Relaxed surfaces of La2NiIrO6 (P21/c)

Miller indices refer to the conventional cell with roughly a = 5.6 Å, b = 5.8 Å, c = 9.7 Å, beta = 124.8°. A slab's termination, or an adsorbate's site, needn't be the most stable one. Unless it was free, the lattice is the bulk crystal's, which may come from another functional.

A (011) slab with H added as an adsorbate (1 H, 8 Ir, 16 La, 8 Ni and 48 O atoms, net moment 9 μB), relaxed in r2SCAN+U with the first 22 atoms held:
81
Lattice="5.5156 9.689 0 -11.1552 0 0 0 0 24.8475" pbc="T T F"
Ni 5.358 9.533 6.998
Ni 2.396 4.819 7.145
O 1.201 3.409 7.281
La -3.145 1.979 7.447
O -4.549 3.934 7.472
O 1.956 6.548 7.49
O 4.341 8.1 7.503
O -0.811 1.421 7.76
O -5.986 1.591 7.836
O -4.096 9.346 7.806
O 1.8 9.408 7.762
O -3.228 6.427 7.895
O -1.263 8.464 7.934
La -8.278 1.556 7.963
La -5.529 6.167 8.049
La -0.447 6.287 8.017
O -1.621 4.016 8.062
O -7.295 4.195 8.155
Ir 2.678 7.968 8.699
Ir -0.071 3.075 8.767
Ir -5.647 3.211 8.903
Ir -2.902 8.027 8.921
O -3.971 2.229 9.583
La -5.437 0.047 9.664
O -9.676 2.149 9.755
O 0.469 4.794 9.769
O 3.813 6.743 9.933
O 1.06 7.588 9.897
La -0.064 0.089 9.954
O -5.18 4.835 10.045
O -1.76 6.734 10.05
O -4.578 7.669 10.046
O 3.156 9.444 10.073
O -2.399 9.667 10.054
La -2.822 4.578 10.292
O -6.813 2.514 10.414
O -1.195 2.562 10.366
La -8.339 4.616 10.377
Ni -2.816 1.512 11.092
Ni -0.014 6.293 11.103
Ni -5.677 6.394 11.238
Ni -8.414 1.515 11.265
O -10.029 0.411 12.004
O -4.39 0.535 12.018
La 2.618 8.073 11.974
La -2.894 8.144 12.053
O -0.502 7.873 12.231
O -3.295 3.096 12.289
O -8.907 3.239 12.277
La -0.06 2.927 12.444
O -1.08 5.079 12.359
O 1.667 5.918 12.382
O -3.93 5.99 12.368
O -6.751 5.084 12.463
O -1.546 0.867 12.605
O -6.231 7.874 12.565
La -5.803 2.922 12.711
O -7.277 0.763 12.763
Ir -0.106 9.43 13.433
Ir -2.81 4.669 13.516
Ir -8.406 4.68 13.645
Ir -5.667 9.572 13.588
La -0.152 6.399 14.22
O 1.471 8.344 14.197
La -5.35 6.26 14.339
O -4.137 8.57 14.293
La -3.034 1.481 14.366
O -4.513 4.114 14.446
O -5.354 1.292 14.598
O 0.738 1.522 14.601
O -7.538 3.236 14.586
O -1.646 3.303 14.61
O -1.331 8.583 14.704
O 1.053 4.478 14.783
H -2.647 7.074 14.834
La -8.102 0.968 14.896
O 3.391 6.108 14.881
O -2.563 6.117 15.018
O 4.159 9.292 15.037
Ni 3.004 7.86 15.187
Ni 0.048 3.063 15.398

A (011) slab with H added as an adsorbate (1 H, 8 Ir, 16 La, 8 Ni and 48 O atoms, net moment 9 μB), relaxed in r2SCAN+U with the first 22 atoms held:
81
Lattice="5.5156 9.689 0 -11.1552 0 0 0 0 24.8475" pbc="T T F"
Ni 5.358 9.533 6.998
Ni 2.396 4.819 7.145
O 1.201 3.409 7.281
La -3.145 1.979 7.447
O -4.549 3.934 7.472
O 1.956 6.548 7.49
O 4.341 8.1 7.503
O -0.811 1.421 7.76
O -5.986 1.591 7.836
O -4.096 9.346 7.806
O 1.8 9.408 7.762
O -3.228 6.427 7.895
O -1.263 8.464 7.934
La -8.278 1.556 7.963
La -5.529 6.167 8.049
La -0.447 6.287 8.017
O -1.621 4.016 8.062
O -7.295 4.195 8.155
Ir 2.678 7.968 8.699
Ir -0.071 3.075 8.767
Ir -5.647 3.211 8.903
Ir -2.902 8.027 8.921
La -5.433 0.033 9.646
O -3.97 2.238 9.577
O -9.666 2.171 9.739
O 0.406 4.801 9.813
O 3.814 6.741 9.924
O 1.062 7.569 9.927
La -0.052 0.083 9.964
O -5.161 4.82 10.049
O -4.566 7.651 10.049
O -2.401 9.672 10.047
O -1.75 6.758 10.064
O 3.172 9.435 10.055
La -2.801 4.582 10.253
O -6.817 2.516 10.41
O -1.21 2.548 10.35
La -8.379 4.618 10.359
Ni -2.85 1.499 11.098
Ni -0.041 6.325 11.18
Ni -8.402 1.541 11.271
Ni -5.668 6.355 11.258
O -4.438 0.468 11.893
O -10.01 0.517 11.953
La 2.659 8.065 11.964
La -2.904 8.171 12.04
O -3.311 3.109 12.266
O -8.966 3.264 12.279
O -6.839 5.017 12.34
La -0.089 2.92 12.409
O -1.189 5.067 12.38
O 1.647 5.946 12.434
O -3.953 5.966 12.409
O -0.544 7.884 12.393
O -6.129 7.9 12.518
O -1.611 0.815 12.58
La -5.717 2.928 12.604
O -7.212 0.777 12.778
Ir -2.835 4.655 13.543
Ir -0.002 9.518 13.486
Ir -8.391 4.701 13.627
Ir -5.622 9.618 13.551
O 1.679 8.572 14.207
O -3.946 8.72 14.258
La -0.323 6.53 14.361
La -5.17 6.69 14.435
La -2.731 1.192 14.512
O -5.038 1.489 14.489
O -7.491 3.27 14.503
O 0.691 1.601 14.605
O -1.669 3.312 14.61
O -4.588 4.293 14.594
O -2.561 6.213 14.723
O 1.111 4.639 14.844
O -7.582 6.065 14.797
La -8.13 0.978 14.865
O -1.052 8.824 14.979
H -4.631 3.535 15.189
Ni 3.027 7.742 15.23
O 4.385 9.005 15.175
Ni 0.079 3.206 15.346

A (011) slab with H added as an adsorbate (1 H, 8 Ir, 16 La, 8 Ni and 48 O atoms, net moment 9 μB), relaxed in r2SCAN+U with the first 22 atoms held:
81
Lattice="5.5156 9.689 0 -11.1552 0 0 0 0 24.8475" pbc="T T F"
Ni 5.358 9.533 6.998
Ni 2.396 4.819 7.145
O 1.201 3.409 7.281
La -3.145 1.979 7.447
O -4.549 3.934 7.472
O 1.956 6.548 7.49
O 4.341 8.1 7.503
O -0.811 1.421 7.76
O -5.986 1.591 7.836
O -4.096 9.346 7.806
O 1.8 9.408 7.762
O -3.228 6.427 7.895
O -1.263 8.464 7.934
La -8.278 1.556 7.963
La -5.529 6.167 8.049
La -0.447 6.287 8.017
O -1.621 4.016 8.062
O -7.295 4.195 8.155
Ir 2.678 7.968 8.699
Ir -0.071 3.075 8.767
Ir -5.647 3.211 8.903
Ir -2.902 8.027 8.921
O -3.968 2.234 9.583
La -5.435 0.042 9.667
O -9.675 2.164 9.762
O 0.473 4.794 9.77
O 3.814 6.751 9.929
O 1.063 7.584 9.917
La -0.059 0.076 9.953
O -5.191 4.828 10.044
O -1.756 6.734 10.042
O -4.581 7.658 10.028
O 3.16 9.447 10.068
O -2.397 9.666 10.054
La -2.828 4.579 10.234
O -6.812 2.524 10.421
O -1.21 2.552 10.353
La -8.338 4.621 10.388
Ni -2.832 1.5 11.098
Ni -0.031 6.293 11.112
Ni -5.677 6.407 11.222
Ni -8.397 1.516 11.273
O -10.03 0.456 11.983
O -4.432 0.493 11.986
La 2.615 8.103 11.981
La -2.853 8.128 12.082
O -3.29 3.062 12.308
O -8.879 3.25 12.319
O -1.112 5.013 12.301
O -3.931 5.973 12.296
O -0.529 7.813 12.322
La -0.035 2.893 12.405
O -6.76 5.121 12.429
O 1.641 5.95 12.403
O -1.56 0.833 12.608
O -6.171 7.918 12.563
La -5.752 2.959 12.673
O -7.271 0.791 12.79
Ir -2.782 4.699 13.44
Ir -0.109 9.463 13.5
Ir -8.367 4.752 13.636
Ir -5.623 9.627 13.592
La -0.058 6.478 14.247
O 1.552 8.465 14.234
La -5.262 6.429 14.32
O -4.049 8.686 14.277
La -3.04 1.436 14.377
O -4.417 4.264 14.42
O -2.403 6.333 14.438
O -1.636 3.328 14.545
O -5.327 1.448 14.587
O 0.76 1.599 14.588
O -7.423 3.382 14.594
O 1.135 4.543 14.848
O 3.503 6.188 14.845
La -8.046 1.211 14.886
H -1.976 8.178 14.971
O 4.254 9.321 15.082
Ni 3.064 7.914 15.221
O -1.207 8.75 15.171
Ni 0.047 3.153 15.357

A (011) slab with H added as an adsorbate (1 H, 8 Ir, 16 La, 8 Ni and 48 O atoms, net moment 9 μB), relaxed in r2SCAN+U with the first 22 atoms held:
81
Lattice="5.5156 9.689 0 -11.1552 0 0 0 0 24.8475" pbc="T T F"
Ni 5.358 9.533 6.998
Ni 2.396 4.819 7.145
O 1.201 3.409 7.281
La -3.145 1.979 7.447
O -4.549 3.934 7.472
O 1.956 6.548 7.49
O 4.341 8.1 7.503
O -0.811 1.421 7.76
O -5.986 1.591 7.836
O -4.096 9.346 7.806
O 1.8 9.408 7.762
O -3.228 6.427 7.895
O -1.263 8.464 7.934
La -8.278 1.556 7.963
La -5.529 6.167 8.049
La -0.447 6.287 8.017
O -1.621 4.016 8.062
O -7.295 4.195 8.155
Ir 2.678 7.968 8.699
Ir -0.071 3.075 8.767
Ir -5.647 3.211 8.903
Ir -2.902 8.027 8.921
O -3.964 2.237 9.575
La -5.434 0.038 9.654
O -9.672 2.168 9.767
O 0.449 4.789 9.791
O 3.81 6.741 9.927
O 1.051 7.581 9.905
La -0.05 0.086 9.964
O -5.185 4.818 10.048
O -4.58 7.662 10.03
O -1.759 6.744 10.057
O 3.176 9.435 10.067
O -2.397 9.659 10.061
La -2.82 4.577 10.227
O -6.814 2.519 10.415
O -1.2 2.566 10.363
La -8.35 4.624 10.408
Ni -2.821 1.497 11.082
Ni -0.036 6.308 11.132
Ni -5.685 6.397 11.214
Ni -8.391 1.515 11.273
O -4.41 0.497 11.937
O -10.001 0.447 11.995
La 2.63 8.059 11.979
La -2.874 8.105 12.089
O -3.317 3.051 12.29
O -8.849 3.235 12.341
O -1.149 5.045 12.331
O -3.95 5.966 12.281
O -0.517 7.888 12.319
La 0.012 2.961 12.4
O -6.761 5.127 12.432
O 1.622 5.964 12.358
O -6.168 7.938 12.541
O -1.526 0.889 12.586
La -5.752 2.993 12.627
O -7.252 0.802 12.793
Ir -2.827 4.686 13.441
Ir -0.056 9.508 13.456
Ir -5.64 9.649 13.575
Ir -8.407 4.787 13.663
O 1.581 8.491 14.199
La -5.283 6.458 14.309
La -0.171 6.532 14.302
O -4.083 8.694 14.292
La -2.937 1.464 14.384
O -4.492 4.26 14.421
O -5.233 1.45 14.499
O -2.487 6.287 14.454
O 0.73 1.616 14.586
O -1.637 3.375 14.565
O -7.403 3.363 14.768
La -8.142 0.921 14.876
O 1.106 4.623 14.886
O -7.612 6.18 14.949
O -1.159 8.771 14.89
O 4.24 9.338 15.067
Ni 3.062 7.906 15.229
Ni 0.069 3.199 15.359
H -6.75 3.76 15.358

A (011) slab (8 Ir, 16 La, 8 Ni and 48 O atoms, net moment 8 μB), relaxed in r2SCAN+U with the first 22 atoms held:
80
Lattice="5.5156 9.689 0 -11.1552 0 0 0 0 24.8475" pbc="T T F"
Ni 5.358 9.533 6.998
Ni 2.396 4.819 7.145
O 1.201 3.409 7.281
La -3.145 1.979 7.447
O -4.549 3.934 7.472
O 1.956 6.548 7.49
O 4.341 8.1 7.503
O -0.811 1.421 7.76
O -5.986 1.591 7.836
O -4.096 9.346 7.806
O 1.8 9.408 7.762
O -3.228 6.427 7.895
O -1.263 8.464 7.934
La -8.278 1.556 7.963
La -5.529 6.167 8.049
La -0.447 6.287 8.017
O -1.621 4.016 8.062
O -7.295 4.195 8.155
Ir 2.678 7.968 8.699
Ir -0.071 3.075 8.767
Ir -5.647 3.211 8.903
Ir -2.902 8.027 8.921
O -3.965 2.236 9.572
La -5.441 0.041 9.659
O -9.674 2.162 9.761
O 0.457 4.793 9.787
O 3.813 6.747 9.934
O 1.06 7.583 9.915
La -0.044 0.082 9.956
O -5.188 4.83 10.039
O -4.575 7.662 10.038
O -1.756 6.742 10.053
O 3.18 9.438 10.062
O -2.4 9.659 10.062
La -2.827 4.58 10.231
O -6.813 2.523 10.416
O -1.205 2.559 10.357
La -8.347 4.626 10.381
Ni -2.829 1.496 11.082
Ni -0.03 6.306 11.133
Ni -5.68 6.398 11.22
Ni -8.395 1.517 11.272
O -4.411 0.487 11.933
O -10.018 0.455 11.996
La 2.635 8.077 11.974
La -2.881 8.122 12.123
O -3.308 3.044 12.292
O -8.885 3.263 12.292
O -1.134 5.042 12.315
O -3.953 5.962 12.297
O -0.52 7.872 12.318
La -0.023 2.935 12.397
O -6.769 5.121 12.438
O 1.632 5.954 12.418
O -1.55 0.856 12.593
O -6.167 7.911 12.566
La -5.781 2.975 12.691
O -7.256 0.78 12.781
Ir -2.808 4.679 13.431
Ir -0.061 9.492 13.451
Ir -5.639 9.63 13.584
Ir -8.385 4.735 13.652
O 1.582 8.499 14.2
La -5.262 6.419 14.335
La -0.18 6.536 14.307
O -4.087 8.689 14.289
La -2.944 1.461 14.394
O -4.446 4.243 14.418
O -5.233 1.427 14.513
O -2.482 6.282 14.451
O 0.74 1.598 14.587
O -7.505 3.298 14.591
O -1.616 3.364 14.553
O 1.106 4.601 14.846
La -8.082 1.04 14.902
O 3.492 6.156 14.863
O -1.156 8.776 14.885
O 4.242 9.301 15.071
Ni 3.053 7.885 15.207
Ni 0.084 3.173 15.355
